Relaxed crystal structures

SrHBr (P4/nmm), relaxed in PBE:
{"group": "P4/nmm", "origin": 2, "cell": {"a": 4.233, "c": 7.452}, "sites": [["Sr", "2c", 0.25, 0.25, 0.1835], ["H", "2a", 0.75, 0.25, 0], ["Br", "2c", 0.25, 0.25, 0.6559]]}

LaHBr2 (P63/mmc), relaxed in PBE:
{"group": "P6_3/mmc", "cell": {"a": 4.13, "c": 15.888}, "sites": [["La", "2c", "1/3", "2/3", 0.25], ["H", "2b", 0, 0, 0.25], ["Br", "4f", "1/3", "2/3", 0.6273]]}

YHBr2 (P63/mmc), relaxed in PBE:
{"group": "P6_3/mmc", "cell": {"a": 3.847, "c": 16.048}, "sites": [["Y", "2c", "1/3", "2/3", 0.25], ["H", "2b", 0, 0, 0.25], ["Br", "4f", "1/3", "2/3", 0.6306]]}

CaHBr (P4/nmm), relaxed in PBE:
{"group": "P4/nmm", "origin": 2, "cell": {"a": 3.834, "c": 9.075}, "sites": [["Ca", "2c", 0.25, 0.25, 0.1428], ["H", "2a", 0.75, 0.25, 0], ["Br", "2c", 0.25, 0.25, 0.7057]]}

PrHBr2 (P63/mmc), relaxed in PBE:
{"group": "P6_3/mmc", "cell": {"a": 4.055, "c": 16.016}, "sites": [["Pr", "2c", "1/3", "2/3", 0.25], ["H", "2b", 0, 0, 0.25], ["Br", "4f", "1/3", "2/3", 0.6275]]}

SrHBr (P63/mmc), relaxed in PBE:
{"group": "P6_3/mmc", "cell": {"a": 4.184, "c": 9.001}, "sites": [["Sr", "2c", "1/3", "2/3", 0.25], ["H", "2d", "1/3", "2/3", 0.75], ["Br", "2a", 0, 0, 0]]}

Sr3H2Br4 (P21/m), relaxed in PBE:
{"group": "P2_1/m", "cell": {"a": 11.781, "b": 4.278, "c": 9.541, "beta": 95.86}, "sites": [["Sr", "2e", 0.0497, 0.25, 0.8472], ["Sr", "2e", 0.2964, 0.75, 0.064], ["Sr", "2e", 0.353, 0.25, 0.6406], ["H", "2e", 0.0917, 0.75, 0.9744], ["H", "2e", 0.262, 0.25, 0.913], ["Br", "2e", 0.1508, 0.25, 0.2232], ["Br", "2e", 0.1531, 0.75, 0.6434], ["Br", "2e", 0.4801, 0.75, 0.8418], ["Br", "2e", 0.6166, 0.25, 0.5904]]}

Sr3H2Br4 (P21/m), no spin, relaxed in PBE:
{"group": "P2_1/m", "cell": {"a": 14.592, "b": 4.343, "c": 7.978, "beta": 102.49}, "sites": [["Sr", "2e", 0.0691, 0.25, 0.8657], ["Sr", "2e", 0.2305, 0.75, 0.2549], ["Sr", "2e", 0.3493, 0.25, 0.8609], ["H", "2e", 0.0792, 0.75, 0.029], ["H", "2e", 0.2294, 0.25, 0.0583], ["Br", "2e", 0.0763, 0.25, 0.3339], ["Br", "2e", 0.2, 0.75, 0.7232], ["Br", "2e", 0.3533, 0.25, 0.4812], ["Br", "2e", 0.4258, 0.75, 0.1199]]}

Sr5H4Br6 (C2/m), no spin, relaxed in PBE:
{"group": "C2/m", "cell": {"a": 22.555, "b": 4.378, "c": 8.082, "beta": 107.89}, "sites": [["Sr", "2a", 0, 0, 0], ["Sr", "4i", 0.8272, 0, 0.1385], ["Sr", "4i", 0.3425, 0, 0.7418], ["H", "4i", 0.2913, 0, 0.9708], ["H", "4i", 0.8737, 0, 0.9079], ["Br", "4i", 0.4432, 0, 0.1687], ["Br", "4i", 0.9122, 0, 0.5855], ["Br", "4i", 0.7292, 0, 0.6612]]}

Sr3H2Br4 (P21/m), no spin, relaxed in PBE:
{"group": "P2_1/m", "cell": {"a": 8.282, "b": 4.351, "c": 13.5, "beta": 98.83}, "sites": [["Sr", "2e", 0.898, 0.25, 0.103], ["Sr", "2e", 0.4029, 0.25, 0.1006], ["Sr", "2e", 0.2346, 0.75, 0.4377], ["H", "2e", 0.877, 0.75, -0.002], ["H", "2e", 0.3726, 0.75, 0.0014], ["Br", "2e", 0.1737, 0.75, 0.1952], ["Br", "2e", 0.672, 0.75, 0.1872], ["Br", "2e", 0.9723, 0.25, 0.3815], ["Br", "2e", 0.4686, 0.25, 0.3815]]}

LuHBr2 (P63/mmc), relaxed in PBE:
{"group": "P6_3/mmc", "cell": {"a": 3.756, "c": 16.108}, "sites": [["Lu", "2c", "1/3", "2/3", 0.25], ["H", "2b", 0, 0, 0.25], ["Br", "4f", "1/3", "2/3", 0.6318]]}
